Relaxed structures from a DFT study of cyclo[CH2CHCHCHCHCH] adsorbed on Si-terminated tetragonal MoSi2(112)

They can include metastable forms and reference structures, such as a clean host or a free molecule. Learned potentials proposed many of the starting structures, and made any amorphous part.

A slab (C6H7Mo24Si60), relaxed in rev-vdW-DF2 with the first 48 atoms held:
97
Lattice="12.8556 0 0 -3.222 9.6417 0 0 0 25" pbc="T T F"
Si 3.178 3.18 6
Si 9.606 3.18 6
Si -0.039 6.394 6
Si 6.389 6.394 6
Si 3.172 9.608 6
Si 9.6 9.608 6
Si 5.609 2.397 6.673
Si 12.036 2.397 6.673
Si 2.392 5.611 6.673
Si 8.82 5.611 6.673
Si -0.825 8.825 6.673
Si 5.603 8.825 6.673
Mo 1.581 1.583 7.321
Mo 8.009 1.583 7.321
Mo 4.793 4.797 7.321
Mo 11.22 4.797 7.321
Mo 1.576 8.011 7.321
Mo 8.004 8.011 7.321
Si 3.982 0.769 7.968
Si 10.41 0.769 7.968
Si 0.765 3.983 7.968
Si 7.193 3.983 7.968
Si 3.977 7.197 7.968
Si 10.404 7.197 7.968
Si 3.196 3.199 8.641
Si 9.624 3.199 8.641
Si -0.02 6.413 8.641
Si 6.407 6.413 8.641
Si 3.191 9.627 8.641
Si 9.619 9.627 8.641
Mo 5.597 2.385 9.289
Mo 12.024 2.385 9.289
Mo 2.38 5.599 9.289
Mo 8.808 5.599 9.289
Mo -0.836 8.813 9.289
Mo 5.591 8.813 9.289
Si 1.57 1.571 9.937
Si 7.997 1.571 9.937
Si 4.781 4.785 9.937
Si 11.209 4.785 9.937
Si 1.564 7.999 9.937
Si 7.992 7.999 9.937
Si 4 0.787 10.609
Si 10.428 0.787 10.609
Si 0.784 4.001 10.609
Si 7.212 4.001 10.609
Si 3.995 7.215 10.609
Si 10.423 7.215 10.609
Mo 3.198 3.202 11.238
Mo 6.399 6.404 11.237
Mo 9.611 3.201 11.265
Mo -0.024 6.397 11.261
Mo 3.187 9.616 11.27
Mo 9.63 9.633 11.289
Si 5.602 2.406 11.85
Si 11.968 2.46 11.844
Si 2.402 5.615 11.858
Si 8.838 5.596 11.875
Si -0.77 8.752 11.85
Si 5.587 8.83 11.881
Si 1.667 1.675 12.509
Si 7.996 7.993 12.529
Si 8.027 1.561 12.754
Si 4.782 4.782 12.773
Si 11.209 4.771 12.847
Si 1.544 8.014 12.807
Mo 10.445 0.766 13.145
Mo 7.229 4.011 13.149
Mo 3.992 0.817 13.16
Mo 0.813 3.998 13.159
Mo 4.025 7.226 13.184
Mo 10.39 7.228 13.158
Si 6.401 6.323 13.812
Si 9.617 3.129 13.9
Si 3.21 3.206 13.858
Si -0.123 6.423 13.903
Si 3.198 9.552 13.882
Si -0.258 1.805 14.089
Si -1.453 9.409 14.085
Si 5.799 2.304 14.297
Si 2.336 5.742 14.315
Si 8.864 5.624 14.494
Si 5.992 8.636 14.5
Si 8.921 8.95 14.537
C 8.261 8.499 16.308
C 8.515 5.944 16.412
C 6.714 8.31 16.355
C 7.057 5.85 16.679
C 6.261 6.948 16.714
H 10.117 7.407 16.654
H 6.618 4.864 16.853
H 9.056 5.127 16.922
H 5.193 6.825 16.923
C 9.044 7.306 16.895
H 8.508 9.401 16.896
H 6.236 9.075 16.989
H 8.956 7.326 17.997

A slab (C6H7Mo24Si60), relaxed in rev-vdW-DF2 with the first 48 atoms held:
97
Lattice="12.8556 0 0 -3.222 9.6417 0 0 0 25" pbc="T T F"
Si 3.178 3.18 6
Si 9.606 3.18 6
Si -0.039 6.394 6
Si 6.389 6.394 6
Si 3.172 9.608 6
Si 9.6 9.608 6
Si 5.609 2.397 6.673
Si 12.036 2.397 6.673
Si 2.392 5.611 6.673
Si 8.82 5.611 6.673
Si -0.825 8.825 6.673
Si 5.603 8.825 6.673
Mo 1.581 1.583 7.321
Mo 8.009 1.583 7.321
Mo 4.793 4.797 7.321
Mo 11.22 4.797 7.321
Mo 1.576 8.011 7.321
Mo 8.004 8.011 7.321
Si 3.982 0.769 7.968
Si 10.41 0.769 7.968
Si 0.765 3.983 7.968
Si 7.193 3.983 7.968
Si 3.977 7.197 7.968
Si 10.404 7.197 7.968
Si 3.196 3.199 8.641
Si 9.624 3.199 8.641
Si -0.02 6.413 8.641
Si 6.407 6.413 8.641
Si 3.191 9.627 8.641
Si 9.619 9.627 8.641
Mo 5.597 2.385 9.289
Mo 12.024 2.385 9.289
Mo 2.38 5.599 9.289
Mo 8.808 5.599 9.289
Mo -0.836 8.813 9.289
Mo 5.591 8.813 9.289
Si 1.57 1.571 9.937
Si 7.997 1.571 9.937
Si 4.781 4.785 9.937
Si 11.209 4.785 9.937
Si 1.564 7.999 9.937
Si 7.992 7.999 9.937
Si 4 0.787 10.609
Si 10.428 0.787 10.609
Si 0.784 4.001 10.609
Si 7.212 4.001 10.609
Si 3.995 7.215 10.609
Si 10.423 7.215 10.609
Mo 6.388 6.399 11.228
Mo 9.629 9.635 11.24
Mo 3.189 3.192 11.259
Mo 9.617 3.2 11.257
Mo -0.022 6.402 11.256
Mo 3.186 9.621 11.264
Si 5.607 2.406 11.846
Si 12.045 2.399 11.835
Si 2.398 5.614 11.844
Si -0.818 8.825 11.841
Si 8.805 5.629 11.852
Si 5.62 8.812 11.853
Si 1.584 1.59 12.729
Si 8.026 1.575 12.747
Si 4.801 4.803 12.712
Si 11.212 4.804 12.743
Si 1.571 8.013 12.747
Si 7.899 7.91 12.932
Mo 10.442 0.802 13.142
Mo 4.027 0.806 13.175
Mo 0.803 4.025 13.174
Mo 7.243 4.027 13.152
Mo 4.018 7.24 13.164
Mo 10.432 7.227 13.152
Si 9.571 9.605 13.825
Si 3.206 3.188 13.851
Si 9.595 3.219 13.857
Si -0.048 6.411 13.851
Si 3.226 9.591 13.858
Si 6.265 6.279 14.106
Si 5.777 2.364 14.309
Si 12.015 2.465 14.288
Si 2.434 5.686 14.311
Si -0.849 8.908 14.3
Si 8.773 5.772 14.45
Si 5.771 8.794 14.459
C 6.478 6.066 16.046
H 6.144 5.042 16.273
C 8.002 6.199 16.253
C 6.117 8.512 16.373
H 4.582 6.966 16.556
C 8.422 7.58 16.603
C 7.586 8.643 16.611
C 5.651 7.111 16.788
H 9.483 7.738 16.822
H 7.988 9.638 16.817
H 5.562 9.306 16.903
H 8.414 5.456 16.959
H 5.774 7.002 17.884

A slab (C6H7Mo24Si60), relaxed in rev-vdW-DF2 with the first 48 atoms held:
97
Lattice="12.8556 0 0 -3.222 9.6417 0 0 0 25" pbc="T T F"
Si 3.178 3.18 6
Si 9.606 3.18 6
Si -0.039 6.394 6
Si 6.389 6.394 6
Si 3.172 9.608 6
Si 9.6 9.608 6
Si 5.609 2.397 6.673
Si 12.036 2.397 6.673
Si 2.392 5.611 6.673
Si 8.82 5.611 6.673
Si -0.825 8.825 6.673
Si 5.603 8.825 6.673
Mo 1.581 1.583 7.321
Mo 8.009 1.583 7.321
Mo 4.793 4.797 7.321
Mo 11.22 4.797 7.321
Mo 1.576 8.011 7.321
Mo 8.004 8.011 7.321
Si 3.982 0.769 7.968
Si 10.41 0.769 7.968
Si 0.765 3.983 7.968
Si 7.193 3.983 7.968
Si 3.977 7.197 7.968
Si 10.404 7.197 7.968
Si 3.196 3.199 8.641
Si 9.624 3.199 8.641
Si -0.02 6.413 8.641
Si 6.407 6.413 8.641
Si 3.191 9.627 8.641
Si 9.619 9.627 8.641
Mo 5.597 2.385 9.289
Mo 12.024 2.385 9.289
Mo 2.38 5.599 9.289
Mo 8.808 5.599 9.289
Mo -0.836 8.813 9.289
Mo 5.591 8.813 9.289
Si 1.57 1.571 9.937
Si 7.997 1.571 9.937
Si 4.781 4.785 9.937
Si 11.209 4.785 9.937
Si 1.564 7.999 9.937
Si 7.992 7.999 9.937
Si 4 0.787 10.609
Si 10.428 0.787 10.609
Si 0.784 4.001 10.609
Si 7.212 4.001 10.609
Si 3.995 7.215 10.609
Si 10.423 7.215 10.609
Mo 3.19 3.192 11.265
Mo 9.616 3.19 11.263
Mo -0.028 6.403 11.257
Mo 6.409 6.4 11.255
Mo 3.18 9.624 11.258
Mo 9.613 9.616 11.26
Si 5.606 2.408 11.847
Si 12.033 2.403 11.848
Si 8.816 5.62 11.85
Si -0.825 8.832 11.845
Si 5.609 8.83 11.845
Si 2.399 5.613 11.861
Si 1.596 1.568 12.729
Si 8.013 1.569 12.727
Si 11.232 4.783 12.729
Si 1.593 7.992 12.737
Si 8.011 7.997 12.734
Si 4.788 4.798 12.768
Mo 4.013 7.228 13.144
Mo 4.024 0.809 13.174
Mo 10.45 0.805 13.172
Mo 0.8 4.016 13.155
Mo 7.232 4.018 13.169
Mo -2.402 7.234 13.172
Si 9.645 3.14 13.862
Si 3.197 3.183 13.855
Si 0.025 6.346 13.851
Si 6.423 6.367 13.857
Si 3.209 9.567 13.86
Si 9.639 9.567 13.857
Si -0.573 2.283 14.313
Si 5.8 2.31 14.318
Si 9.047 5.502 14.32
Si -0.583 8.707 14.311
Si 5.753 8.747 14.31
Si 2.545 5.566 14.474
C 2.529 5.622 16.433
H 1.73 3.59 16.561
H 3.589 5.421 16.671
C 2.155 7.012 16.831
H 2.917 7.792 16.761
H -0.589 4.213 17.141
C 1.626 4.559 17.081
C 0.185 4.985 17.12
C -0.147 6.29 17.2
C 0.885 7.319 17.183
H -1.194 6.591 17.281
H 0.616 8.348 17.433
H 1.966 4.38 18.123
